Relaxed structures from a DFT study of interstitial H in amorphous In-Si oxide (In:Si = 5:1)

They can include metastable forms and reference structures, such as a clean host or a free molecule. Learned potentials proposed many of the starting structures, and made any amorphous part.

A periodic cell (HIn50O95Si10, charge +1), relaxed in r2SCAN:
156
Lattice="12.6234 0 0 0 12.6234 0 0 0 12.6234" pbc="T T T"
O 11.84 8.103 0.132
O 10.17 6.075 0.225
O 8.299 7.993 0.174
Si 11.252 4.9 0.258
O 5.112 4.186 0.866
O 2.475 4.87 0.997
In 3.09 6.859 1.108
O 3.802 10.824 1.066
Si 5.422 10.977 1.07
O 3.691 1.489 1.2
O 10.74 10.229 1.295
O 6.327 9.654 1.363
In 8.517 9.842 1.37
O 8.072 0.735 1.548
H 9.064 0.781 1.496
O 10.785 1.036 1.544
O 7.711 3.687 1.461
O 0.944 10.255 1.634
In 12.162 11.906 1.637
O 11.588 4.281 1.694
O 6.764 6.15 1.673
In 8.956 6.715 1.731
Si 6.397 4.564 1.801
In 12.318 8.607 2.134
In 3.682 3.286 2.237
O 5.666 12.089 2.28
In 0.752 4.963 2.478
O 1.35 7.041 2.629
In 3.559 12.514 2.603
O 1.484 0.21 2.85
O 10.924 7.08 2.816
O 4.105 7.432 2.797
In 7.468 2.216 2.937
In 6.07 8.033 2.915
O 8.242 8.168 3.04
O 8.699 11.006 3.126
O 1.9 3.446 3.19
O 5.837 3.958 3.263
In 10.805 1.591 3.47
O 11.75 12.156 3.65
O 9.235 3.016 3.857
O 3.213 10.813 3.891
In 6.932 11.622 3.94
O 3.761 1.527 4.03
O 5.785 9.863 4.01
O 12.211 9.546 4.052
Si 11.008 6.309 4.24
O 12.183 5.211 4.34
O 9.451 5.6 4.28
In 1.063 11.203 4.282
In 1.62 1.809 4.434
In 2.779 7.292 4.374
In 10.311 10.859 4.445
O 6.818 1.07 4.548
O 6.484 6.782 4.629
Si 4.422 10.24 4.827
O 12.139 2.291 4.85
O 9.798 0.535 5.01
Si 9.141 4.127 5.041
O 3.62 5.456 5.069
In 8.326 7.55 5.15
In 5.829 5.001 5.346
O 10.997 7.294 5.524
O 4.034 8.807 5.49
O 9.195 9.416 5.645
O 7.68 4.028 5.731
O 4.889 11.535 5.735
O 1.061 0.241 5.772
In 4.908 1.363 5.752
O 1.799 3.469 5.911
In 12.622 8.75 5.969
O 1.65 7.453 6.059
O 1.586 10.16 6.121
O 7.596 11.414 6.07
O 4.555 3.452 6.173
In 12.313 4.003 6.18
Si 3.137 4.325 6.163
In 11.622 0.683 6.306
O 10.118 4.042 6.326
O 11.4 11.142 6.257
In 8.287 0.766 6.368
Si 8.1 10.009 6.707
O 6.874 8.967 6.762
O 8.642 6.768 7.076
O 3.549 0.785 7.279
O 6.448 0.991 7.311
In 3.113 8.683 7.334
In 2.048 11.851 7.336
O 12.325 5.619 7.498
O 12.235 2.363 7.614
O 2.947 4.981 7.649
O 6.363 5.483 7.623
O 9.946 0.457 7.697
In 10.661 6.863 7.764
In 5.372 11.654 7.816
In 8.4 4.703 7.938
O 11.66 8.732 7.896
In 6.667 7.548 8.232
O 8.782 10.232 8.164
O 3.537 10.614 8.192
In 10.819 10.776 8.19
O 4.572 7.442 8.615
O 0.486 11.106 8.619
In 4.657 5.19 8.828
In 1.239 5.806 8.796
O 1.986 7.875 8.869
Si 0.217 2.342 9.116
O 1.417 1.183 9.186
In 3.437 1.75 9.164
O 8.374 2.98 9.19
O 5.031 3.118 9.227
In 6.635 1.668 9.347
O 9.726 5.775 9.278
O 6.064 10.394 9.371
In 0.472 9.088 9.462
O 4.909 0.326 9.62
O 0.775 3.765 9.635
In 9.772 0.853 9.709
O 7.844 0 9.956
O 11.765 1.623 10.132
O 10.835 11.606 10.142
O 7.31 7.901 10.187
In 7.961 10.062 10.202
O 12.513 7.187 10.316
O 2.637 5.639 10.353
O 9.896 8.904 10.379
In 0.398 12.169 10.424
In 3.535 7.57 10.554
In 4.464 11.18 10.619
O 5.318 5.452 10.768
O 3.263 9.572 10.943
In 9.272 6.98 10.962
O 3.198 2.638 11.186
O 0.284 10.136 11.253
In 8.571 3.478 11.408
O 2.479 12.096 11.354
O 6.744 2.242 11.488
In 5.093 3.514 11.478
In 1.754 4.225 11.615
O 7.943 5.397 11.565
O 9.42 1.514 11.687
O 10.698 3.805 11.84
In 10.81 10.057 11.814
Si 0.226 7.205 11.897
In 6.465 6.844 11.962
In 7.655 0.249 12.098
O 8.635 10.888 12.096
O 0.063 5.598 12.336
O 1.754 7.689 12.256
O 5.851 11.651 12.257
O 0.086 0.13 12.431
In 11.462 1.905 12.379
O 4.574 7.517 12.419
In 2.166 1.193 12.491
In 2.082 10.181 12.524
O 0.77 2.719 12.621

A periodic cell (HIn50O95Si10, charge +1), relaxed in HSE06:
156
Lattice="12.6234 0 0 0 12.6234 0 0 0 12.6234" pbc="T T T"
O 11.867 8.115 0.144
Si 11.267 4.924 0.246
O 10.189 6.101 0.227
O 8.273 7.99 0.164
O 5.117 4.16 0.825
O 2.471 4.88 1.016
In 3.094 6.858 1.102
O 3.808 10.871 1.08
Si 5.426 11.021 1.104
O 10.714 10.249 1.244
O 3.645 1.505 1.259
In 8.505 9.855 1.34
H 9.132 0.794 1.444
O 6.325 9.692 1.373
O 8.144 0.737 1.495
O 10.814 1.068 1.543
O 0.922 10.258 1.607
In 12.137 11.896 1.613
O 7.627 3.697 1.68
O 11.614 4.304 1.675
O 6.73 6.151 1.66
In 8.932 6.714 1.704
Si 6.302 4.585 1.86
In 12.331 8.601 2.143
In 3.665 3.329 2.238
O 5.669 12.113 2.323
In 0.753 4.962 2.499
O 1.351 7.033 2.648
In 3.553 12.531 2.649
O 10.926 7.088 2.815
O 4.091 7.46 2.782
O 1.48 0.207 2.896
In 6.063 8.033 2.907
In 7.549 2.125 2.95
O 8.228 8.145 3.021
O 8.682 10.978 3.128
O 1.889 3.44 3.201
O 5.559 4.113 3.268
In 10.841 1.571 3.481
O 11.727 12.137 3.619
O 9.283 2.997 3.864
O 3.214 10.827 3.917
O 12.198 9.55 4.043
O 5.769 9.847 4.009
In 6.925 11.585 3.967
O 3.741 1.49 4.105
Si 11.009 6.307 4.229
O 12.169 5.197 4.341
O 9.457 5.604 4.262
In 1.038 11.223 4.286
In 2.782 7.296 4.367
In 10.291 10.865 4.449
O 6.834 1.052 4.545
In 1.623 1.815 4.462
O 6.467 6.806 4.631
Si 4.418 10.237 4.837
O 12.14 2.286 4.873
O 9.8 0.533 5.005
Si 9.135 4.133 5.011
O 3.6 5.493 5.132
In 8.318 7.535 5.125
In 5.788 5.02 5.31
O 11.021 7.28 5.519
O 4.019 8.805 5.488
O 7.653 4.055 5.643
O 9.19 9.385 5.644
O 1.041 0.251 5.798
In 4.904 1.364 5.788
O 4.926 11.507 5.752
O 1.785 3.493 5.923
In 0.002 8.735 5.943
O 1.659 7.473 6.051
O 1.541 10.17 6.085
O 7.64 11.39 6.052
O 4.537 3.459 6.178
In 12.297 4.006 6.192
Si 3.125 4.335 6.19
In 11.613 0.696 6.324
O 10.083 4.063 6.321
O 11.364 11.166 6.256
In 8.292 0.732 6.369
Si 8.113 9.989 6.714
O 6.875 8.973 6.802
O 8.657 6.764 7.042
O 3.566 0.728 7.312
O 6.45 0.964 7.299
In 3.123 8.64 7.329
In 2.041 11.817 7.314
O 12.329 5.614 7.519
O 12.241 2.375 7.628
O 6.362 5.489 7.602
O 9.94 0.499 7.691
O 2.943 4.964 7.688
In 10.666 6.856 7.748
In 5.319 11.64 7.844
In 8.399 4.729 7.878
O 11.674 8.723 7.883
O 3.514 10.565 8.149
In 6.654 7.529 8.225
O 8.799 10.227 8.166
In 10.836 10.742 8.175
O 4.571 7.421 8.623
O 0.499 11.104 8.623
In 4.676 5.163 8.816
In 1.239 5.796 8.823
O 1.993 7.873 8.875
Si 0.224 2.346 9.126
O 8.331 3.036 9.126
O 1.426 1.195 9.204
In 3.44 1.717 9.188
O 5.018 3.084 9.208
In 6.642 1.672 9.317
O 9.702 5.795 9.257
In 0.486 9.09 9.447
O 6.067 10.421 9.408
O 4.914 0.312 9.641
In 9.806 0.788 9.709
O 0.774 3.766 9.654
O 7.855 0.042 9.936
O 11.774 1.609 10.127
O 10.856 11.57 10.115
O 7.304 7.87 10.17
In 7.959 10.01 10.198
O 12.532 7.213 10.325
O 2.631 5.653 10.381
O 9.884 8.881 10.394
In 0.415 12.166 10.426
In 3.529 7.587 10.546
O 5.375 5.394 10.726
In 4.51 11.197 10.691
In 9.262 6.967 10.96
O 3.316 9.587 10.992
O 3.222 2.637 11.203
O 0.3 10.134 11.235
In 8.621 3.491 11.255
O 2.483 12.109 11.372
O 6.794 2.26 11.451
In 5.125 3.486 11.466
O 9.45 1.535 11.64
In 1.775 4.224 11.627
O 7.981 5.377 11.616
O 10.71 3.824 11.836
In 10.828 10.033 11.794
In 6.463 6.789 11.945
Si 0.246 7.221 11.902
In 7.681 0.267 12.063
O 8.613 10.884 12.056
O 0.075 5.613 12.319
O 1.769 7.703 12.269
O 5.861 11.712 12.302
O 0.079 0.132 12.423
In 11.475 1.923 12.37
O 4.574 7.446 12.385
In 2.179 1.201 12.502
In 2.088 10.205 12.527
O 0.784 2.714 12.595

A periodic cell (In50O95Si10), relaxed in r2SCAN:
155
Lattice="12.6234 0 0 0 12.6234 0 0 0 12.6234" pbc="T T T"
O 11.854 8.107 0.107
Si 11.256 4.93 0.242
O 10.156 6.091 0.217
O 8.321 7.993 0.199
Si 5.342 10.865 0.931
O 5.131 4.113 0.96
O 2.492 4.911 0.961
O 3.749 10.61 0.952
O 3.608 1.452 1.098
In 3.124 6.911 1.096
O 7.788 3.739 1.306
In 8.574 9.806 1.349
O 10.788 10.229 1.282
O 6.35 9.649 1.369
O 11.015 1.098 1.558
O 6.763 6.169 1.627
O 0.949 10.271 1.589
In 12.218 11.95 1.629
O 11.603 4.357 1.688
O 7.795 0.611 1.761
Si 6.473 4.575 1.784
In 8.957 6.703 1.754
In 3.543 3.241 2.108
In 12.315 8.649 2.11
O 5.458 12.034 2.09
In 0.748 5.033 2.485
In 3.478 12.507 2.52
O 1.4 7.078 2.608
O 1.442 0.202 2.837
O 10.937 7.105 2.813
O 4.169 7.493 2.77
In 7.527 2.278 2.893
In 6.101 8.161 3.007
O 1.807 3.422 3.119
O 8.261 8.141 3.081
O 8.751 10.887 3.121
O 6.154 4.005 3.305
In 7.02 11.869 3.444
In 10.75 1.524 3.471
O 11.742 12.122 3.657
O 3.221 10.828 3.829
O 3.735 1.562 3.941
O 9.259 3.031 3.884
O 5.882 10.093 4.026
O 12.254 9.529 4.066
Si 11.009 6.345 4.246
O 12.198 5.261 4.348
O 9.469 5.611 4.297
In 2.857 7.342 4.34
In 1.064 11.198 4.285
In 1.594 1.813 4.425
O 6.799 1.063 4.533
In 10.325 10.847 4.472
O 6.482 6.833 4.672
Si 4.464 10.368 4.791
O 12.097 2.268 4.858
O 9.734 0.454 4.989
O 3.668 5.481 5.023
Si 9.174 4.141 5.073
In 8.335 7.591 5.207
In 5.899 5.001 5.333
O 4.122 8.897 5.427
O 10.985 7.349 5.517
O 1.047 0.229 5.742
In 4.874 1.355 5.706
O 9.139 9.517 5.669
O 1.818 3.526 5.832
O 7.734 4.046 5.801
O 4.705 11.657 5.776
O 1.733 7.464 6.014
In 0.065 8.726 5.973
O 4.59 3.469 6.106
Si 3.177 4.347 6.11
O 1.64 10.159 6.119
In 12.334 4.002 6.158
In 8.215 0.746 6.336
In 11.599 0.686 6.325
O 10.166 4.053 6.344
O 11.409 11.159 6.287
O 7.401 11.423 6.411
O 6.903 8.889 6.778
Si 8.064 10.008 6.796
O 8.687 6.761 7.1
O 3.384 0.998 7.195
O 6.413 1.106 7.311
In 3.214 8.724 7.286
In 2.139 11.881 7.277
O 12.358 5.658 7.434
O 12.289 2.366 7.6
O 2.994 4.965 7.616
O 9.894 0.51 7.683
O 6.423 5.467 7.688
In 5.558 11.634 7.748
In 10.696 6.885 7.781
O 11.725 8.742 7.895
In 8.446 4.672 8.002
O 8.822 10.122 8.23
O 3.636 10.66 8.16
In 10.829 10.744 8.204
In 6.725 7.524 8.289
O 4.619 7.433 8.6
O 0.563 11.135 8.575
In 1.274 5.827 8.727
O 2.035 7.859 8.747
In 4.687 5.185 8.838
In 3.449 1.793 9.115
Si 0.195 2.389 9.131
O 1.405 1.26 9.308
O 8.395 2.95 9.266
O 5.068 3.135 9.259
O 9.783 5.788 9.293
O 6.09 10.348 9.335
In 6.637 1.646 9.394
In 0.614 9.129 9.419
O 4.895 0.312 9.505
O 0.733 3.834 9.612
In 9.718 0.901 9.716
O 7.832 12.604 10.047
O 11.695 1.696 10.107
O 10.844 11.643 10.109
O 7.316 7.923 10.24
O 2.641 5.657 10.305
O 12.581 7.238 10.271
In 7.951 10.12 10.254
O 9.891 8.918 10.412
In 0.389 12.182 10.365
In 3.566 7.557 10.518
In 4.41 11.136 10.467
O 3.125 9.547 10.75
O 5.26 5.476 10.827
In 9.275 6.993 10.967
O 3.201 2.686 11.144
O 0.271 10.145 11.2
O 2.498 12.064 11.279
O 6.712 2.219 11.538
In 5.093 3.523 11.505
O 7.918 5.412 11.483
In 8.529 3.472 11.571
In 1.743 4.264 11.571
O 9.402 1.509 11.754
In 10.837 10.08 11.802
O 10.677 3.818 11.86
Si 0.242 7.228 11.858
In 6.472 6.864 11.993
O 8.665 10.909 12.135
O 5.828 11.509 12.131
O 1.768 7.699 12.246
In 7.68 0.26 12.276
In 2.134 1.192 12.334
O 0.053 5.619 12.277
O 0.11 0.135 12.359
In 11.466 1.919 12.354
O 4.581 7.604 12.389
In 2.05 10.144 12.44
O 0.778 2.747 12.555

A periodic cell (HIn50O95Si10, charge -1), relaxed in r2SCAN:
156
Lattice="12.6234 0 0 0 12.6234 0 0 0 12.6234" pbc="T T T"
In 7.819 0.863 0.021
O 11.873 8.021 0.07
Si 11.36 4.897 0.285
O 10.204 5.991 0.329
O 8.209 7.685 0.412
H 7.895 11.823 0.373
Si 5.357 10.686 0.756
O 5.434 3.798 0.93
O 3.741 10.568 0.944
O 2.749 4.909 0.984
O 3.65 1.429 1.096
In 3.316 6.933 1.132
O 10.772 10.102 1.217
O 6.356 9.53 1.347
In 8.584 9.653 1.332
O 10.859 1.019 1.443
In 12.079 11.851 1.525
O 5.862 6.365 1.579
O 0.92 10.261 1.602
O 11.709 4.241 1.702
O 5.58 12.033 1.719
Si 6.183 4.839 1.938
In 8.964 6.433 1.95
O 7.728 1.287 2.083
In 12.282 8.621 2.086
In 3.714 3.182 2.203
O 7.778 4.643 2.176
In 3.545 12.443 2.424
In 0.806 5.021 2.534
O 1.397 7.031 2.609
O 1.478 0.194 2.792
O 11.015 7.016 2.787
O 4.058 7.854 2.826
O 8.724 10.992 2.979
O 1.883 3.412 3.083
O 8.313 8.093 3.113
In 6.108 8.237 3.089
In 7.048 12.122 3.202
O 5.535 4.158 3.337
In 10.696 1.498 3.386
In 7.341 2.745 3.412
O 11.698 12.15 3.569
O 9.438 3.101 3.829
O 3.252 10.866 3.792
O 3.757 1.52 3.905
O 12.232 9.569 4.012
O 5.912 10.283 3.966
In 1.066 11.207 4.183
In 1.555 1.813 4.344
Si 11.076 6.405 4.287
In 2.758 7.428 4.309
O 12.221 5.279 4.447
O 9.532 5.674 4.361
In 10.271 10.876 4.407
O 6.734 1.083 4.643
O 6.592 6.862 4.674
O 12.041 2.279 4.834
Si 4.5 10.445 4.762
O 9.688 0.447 4.979
Si 9.198 4.175 4.997
O 3.597 5.612 5.141
O 7.608 4.001 5.31
In 8.47 7.603 5.326
In 5.78 5.158 5.407
O 4.2 8.973 5.424
O 10.944 7.484 5.457
O 1.019 0.252 5.679
In 4.824 1.383 5.72
O 9.142 9.615 5.696
O 1.744 3.581 5.799
O 4.642 11.714 5.787
O 1.633 7.544 5.957
In 12.584 8.825 5.977
O 4.523 3.511 6.081
Si 3.105 4.377 6.122
O 1.635 10.207 6.057
In 12.254 4.017 6.227
O 11.433 11.118 6.226
In 11.58 0.675 6.268
In 8.191 0.669 6.38
O 9.986 4.007 6.393
O 7.359 11.38 6.578
O 7.026 8.769 6.761
Si 8.09 9.984 6.896
O 3.361 1.039 7.215
In 3.138 8.769 7.173
In 2.081 11.941 7.238
O 6.387 1.117 7.33
O 8.862 6.769 7.316
O 12.286 2.35 7.605
O 6.476 5.458 7.573
O 12.172 5.64 7.621
O 9.932 0.4 7.675
O 2.956 4.896 7.669
In 5.494 11.676 7.715
In 8.502 4.697 7.922
O 11.831 8.769 7.964
O 3.529 10.687 8.14
In 10.844 10.7 8.155
O 8.835 10.029 8.341
In 6.757 7.579 8.395
In 10.709 6.988 8.462
O 4.663 7.373 8.553
O 2.082 7.764 8.617
O 0.575 11.157 8.57
In 4.73 5.168 8.78
In 1.246 5.764 8.762
O 8.387 2.877 9.033
In 3.484 1.814 9.142
Si 0.228 2.334 9.133
O 5.936 10.188 9.119
O 5.136 3.14 9.25
O 1.449 1.221 9.3
In 6.656 1.577 9.407
In 0.82 9.151 9.427
O 4.88 0.263 9.52
O 0.76 3.767 9.65
O 9.593 5.419 9.599
In 9.747 0.688 9.731
O 7.827 12.521 9.97
O 11.731 1.584 10.081
O 10.847 11.491 10.105
O 10.299 8.188 10.199
O 2.655 5.622 10.317
O 0.199 7.166 10.292
In 4.205 11.019 10.297
In 3.565 7.514 10.419
O 7.309 7.904 10.353
In 7.536 10.381 10.372
In 0.362 12.133 10.391
O 2.838 9.462 10.581
O 5.264 5.537 10.781
In 8.855 3.685 10.985
O 3.319 2.667 11.163
In 9.117 6.862 11.217
O 0.247 10.093 11.21
O 2.48 11.994 11.288
O 6.868 2.309 11.446
In 5.237 3.586 11.482
O 9.483 1.671 11.603
In 1.877 4.241 11.639
In 10.836 9.709 11.619
O 10.879 3.848 11.789
O 7.79 5.241 11.797
O 5.719 10.893 11.806
Si 0.353 7.18 11.896
O 8.843 10.144 11.893
In 6.368 6.902 12.074
In 2.197 1.156 12.329
In 11.543 1.927 12.338
O 4.51 7.788 12.252
O 0.147 0.138 12.369
O 0.178 5.596 12.382
O 1.813 7.713 12.391
In 2.033 10.049 12.468
O 0.866 2.721 12.556

A periodic cell (HIn50O95Si10, charge -1), relaxed in HSE06:
156
Lattice="12.6234 0 0 0 12.6234 0 0 0 12.6234" pbc="T T T"
In 7.847 0.889 0.037
O 11.901 8.034 0.077
Si 11.38 4.922 0.281
O 10.231 6.019 0.336
H 7.88 11.838 0.324
O 8.2 7.678 0.401
Si 5.336 10.697 0.765
O 3.724 10.566 0.947
O 5.439 3.737 0.961
O 2.766 4.896 0.982
O 3.599 1.426 1.119
In 3.363 6.903 1.107
O 10.743 10.095 1.186
In 8.561 9.643 1.306
O 10.858 1.047 1.445
O 6.345 9.55 1.35
O 5.851 6.321 1.548
In 12.012 11.84 1.498
O 0.876 10.286 1.586
O 11.743 4.27 1.692
O 5.551 12.037 1.736
Si 6.181 4.809 1.94
In 8.948 6.429 1.924
O 7.709 1.289 2.082
In 12.271 8.634 2.09
In 3.709 3.174 2.221
O 7.777 4.637 2.176
In 3.53 12.457 2.455
In 0.815 5.023 2.557
O 1.402 7.012 2.634
O 11.01 7.032 2.789
O 4.076 7.813 2.815
O 1.483 0.216 2.855
O 8.706 10.979 2.961
O 1.896 3.428 3.114
O 8.288 8.068 3.098
In 6.107 8.237 3.086
In 7.043 12.121 3.183
O 5.544 4.15 3.348
In 10.716 1.505 3.392
In 7.351 2.738 3.42
O 11.671 12.145 3.539
O 9.447 3.098 3.825
O 3.241 10.88 3.806
O 3.759 1.53 3.923
O 12.218 9.596 4.007
O 5.902 10.274 3.955
In 1.032 11.241 4.192
Si 11.067 6.407 4.277
In 2.773 7.392 4.29
In 1.561 1.828 4.374
O 9.529 5.675 4.351
In 10.238 10.909 4.412
O 12.205 5.279 4.454
O 6.737 1.071 4.633
O 6.579 6.869 4.691
O 12.04 2.288 4.843
Si 4.5 10.451 4.755
O 9.675 0.452 4.963
Si 9.205 4.179 4.984
O 3.608 5.619 5.178
O 7.617 3.997 5.289
In 8.457 7.599 5.321
In 5.792 5.153 5.414
O 10.937 7.483 5.447
O 4.183 8.988 5.421
O 0.982 0.274 5.702
In 4.83 1.38 5.725
O 9.122 9.609 5.674
O 1.752 3.604 5.825
O 4.665 11.711 5.783
O 1.615 7.598 5.898
In 12.55 8.826 5.946
O 4.533 3.51 6.078
O 1.576 10.252 6.067
In 12.262 4.037 6.239
Si 3.124 4.38 6.152
O 11.382 11.156 6.238
In 11.549 0.708 6.281
In 8.178 0.644 6.372
O 9.989 4.023 6.382
O 7.361 11.362 6.602
O 7.045 8.752 6.796
Si 8.101 9.971 6.904
In 3.012 8.873 7.088
O 3.355 1.04 7.203
O 6.384 1.098 7.321
O 8.883 6.761 7.3
In 2.047 11.982 7.258
O 12.282 2.375 7.609
O 6.506 5.42 7.572
O 12.212 5.654 7.64
O 9.903 0.493 7.658
O 2.994 4.885 7.702
In 5.484 11.663 7.715
In 8.526 4.693 7.916
O 11.851 8.763 7.95
O 3.503 10.711 8.127
In 10.869 10.674 8.16
O 8.866 10.028 8.332
In 10.717 6.982 8.447
In 6.787 7.531 8.396
O 2.126 7.796 8.581
O 0.579 11.15 8.589
O 4.736 7.276 8.651
In 4.78 5.128 8.821
In 1.289 5.777 8.772
O 8.367 2.902 9.043
In 3.479 1.792 9.134
Si 0.237 2.341 9.13
O 5.922 10.212 9.146
O 1.444 1.211 9.27
O 5.121 3.093 9.251
In 6.658 1.573 9.393
In 0.842 9.151 9.435
O 4.871 0.251 9.508
O 0.789 3.764 9.644
O 9.613 5.421 9.578
In 9.756 0.692 9.717
O 7.841 12.53 9.925
O 11.741 1.592 10.078
O 10.849 11.502 10.078
O 10.339 8.158 10.201
O 0.272 7.209 10.308
O 7.332 7.835 10.344
In 4.189 11.03 10.302
O 2.651 5.654 10.351
In 3.58 7.538 10.392
In 7.515 10.436 10.382
In 0.349 12.134 10.398
O 2.835 9.469 10.598
O 5.292 5.405 10.833
In 8.878 3.69 10.965
O 3.3 2.639 11.161
In 9.131 6.861 11.211
O 0.235 10.099 11.203
O 2.457 12.001 11.294
O 6.862 2.268 11.44
In 5.214 3.487 11.52
O 9.491 1.68 11.583
In 1.889 4.242 11.641
In 10.834 9.689 11.606
O 10.879 3.86 11.809
O 7.857 5.233 11.811
O 5.693 10.915 11.816
Si 0.391 7.201 11.913
O 8.837 10.124 11.863
In 6.378 6.824 12.037
O 4.536 7.731 12.214
In 2.178 1.153 12.334
In 11.544 1.943 12.336
O 0.12 0.143 12.37
O 0.191 5.612 12.357
O 0.864 2.721 12.531
O 1.83 7.74 12.45
In 2.016 10.055 12.479

A periodic cell (HIn50O95Si10, charge +1), relaxed in r2SCAN:
156
Lattice="12.6234 0 0 0 12.6234 0 0 0 12.6234" pbc="T T T"
Si 11.308 4.981 0.142
O 11.893 8.088 0.082
O 10.208 6.131 0.156
O 8.207 7.808 0.279
O 3.764 10.722 0.926
Si 5.374 10.906 0.905
O 5.363 3.81 0.954
O 2.649 4.91 0.982
O 3.617 1.434 1.145
In 3.2 6.936 1.088
O 6.32 9.645 1.323
O 10.797 10.142 1.304
In 8.541 9.655 1.35
O 11.655 4.47 1.623
O 5.993 6.337 1.589
O 1.022 10.12 1.595
In 12.347 11.767 1.62
O 11.145 2.014 1.686
O 7.891 0.881 1.809
H 11.386 2.986 1.797
In 8.929 6.441 1.779
O 7.851 4.509 1.942
Si 6.243 4.792 1.927
O 5.54 12.086 2.05
In 12.303 8.551 2.107
In 3.678 3.189 2.243
In 0.816 5.023 2.513
In 3.496 12.465 2.502
O 1.353 7.048 2.595
O 1.411 0.079 2.827
O 10.9 7.066 2.819
O 3.984 7.821 2.77
In 7.371 2.477 2.975
O 1.772 3.314 2.991
O 8.2 8.004 3.013
In 6.016 8.176 2.957
O 8.71 10.87 3.04
O 5.73 4.038 3.346
In 7.054 11.939 3.442
O 11.528 12.186 3.42
In 10.54 1.425 3.508
O 3.252 10.826 3.833
O 3.675 1.529 3.939
O 9.172 2.997 3.96
O 12.257 9.589 4.03
O 5.907 10.123 4.015
O 12.17 5.209 4.345
O 9.471 5.603 4.339
Si 11.007 6.329 4.261
In 2.788 7.395 4.346
In 1.135 11.142 4.31
In 1.498 1.79 4.365
In 10.293 10.801 4.399
O 6.741 1.117 4.54
O 6.397 6.818 4.611
Si 4.499 10.373 4.799
O 11.988 2.201 4.854
O 9.626 0.322 5.004
O 3.562 5.504 5.015
Si 9.116 4.152 5.097
In 8.25 7.57 5.163
In 5.778 5.065 5.422
O 11.013 7.352 5.515
O 4.132 8.921 5.458
O 9.092 9.496 5.613
O 1.023 0.196 5.694
In 4.822 1.358 5.705
O 1.735 3.522 5.759
O 7.642 4.105 5.756
O 4.708 11.675 5.776
O 1.666 7.497 6.01
In 0.002 8.767 5.977
O 4.498 3.472 6.095
Si 3.083 4.344 6.087
In 12.257 3.959 6.157
O 1.63 10.163 6.164
O 11.413 11.11 6.208
In 11.594 0.648 6.32
In 8.174 0.716 6.368
O 10.077 4.01 6.386
O 7.376 11.396 6.444
O 6.886 8.853 6.757
Si 8.05 9.972 6.78
O 8.662 6.742 7.054
O 3.35 1.018 7.195
O 6.386 1.097 7.32
In 3.164 8.756 7.276
In 2.11 11.917 7.309
O 12.273 5.606 7.463
O 12.303 2.319 7.586
O 2.915 4.941 7.602
O 9.907 0.424 7.674
O 6.334 5.498 7.673
In 5.541 11.613 7.742
In 10.643 6.873 7.798
In 8.369 4.701 7.928
O 11.673 8.74 7.907
O 8.821 10.061 8.211
O 3.616 10.69 8.165
In 10.808 10.746 8.15
In 6.654 7.555 8.313
O 4.56 7.443 8.583
O 0.508 11.167 8.571
In 1.215 5.819 8.722
O 1.988 7.869 8.728
In 4.6 5.193 8.858
In 3.469 1.827 9.104
Si 0.238 2.35 9.107
O 8.389 2.94 9.156
O 5.105 3.148 9.246
O 1.445 1.223 9.293
O 9.66 5.775 9.309
O 6.084 10.326 9.332
In 6.638 1.607 9.389
In 0.578 9.152 9.405
O 4.882 0.314 9.515
O 0.76 3.792 9.605
In 9.742 0.779 9.709
O 11.732 1.612 10.062
O 10.823 11.566 10.103
O 7.841 12.565 10.051
O 12.57 7.242 10.238
O 2.644 5.657 10.252
O 7.263 7.893 10.263
In 7.945 10.13 10.269
In 0.373 12.168 10.408
In 3.496 7.605 10.468
O 9.801 8.893 10.493
In 4.412 11.142 10.463
O 3.065 9.614 10.68
O 5.235 5.475 10.841
In 9.177 6.961 11.01
O 3.278 2.692 11.15
O 0.265 10.14 11.214
In 8.645 3.496 11.251
O 2.399 12.079 11.342
O 6.828 2.222 11.5
In 5.195 3.519 11.499
In 1.837 4.268 11.581
O 9.45 1.507 11.707
O 7.868 5.327 11.65
O 10.737 3.847 11.777
Si 0.274 7.231 11.816
In 10.832 10.047 11.823
In 6.374 6.871 12.014
O 5.85 11.552 12.101
In 11.485 1.918 12.239
O 0.131 5.613 12.213
O 1.8 7.693 12.201
O 8.643 10.9 12.2
In 7.706 0.295 12.311
In 2.206 1.231 12.34
O 4.512 7.737 12.292
O 12.5 0.082 12.433
In 2.083 10.081 12.439
O 0.802 2.718 12.465
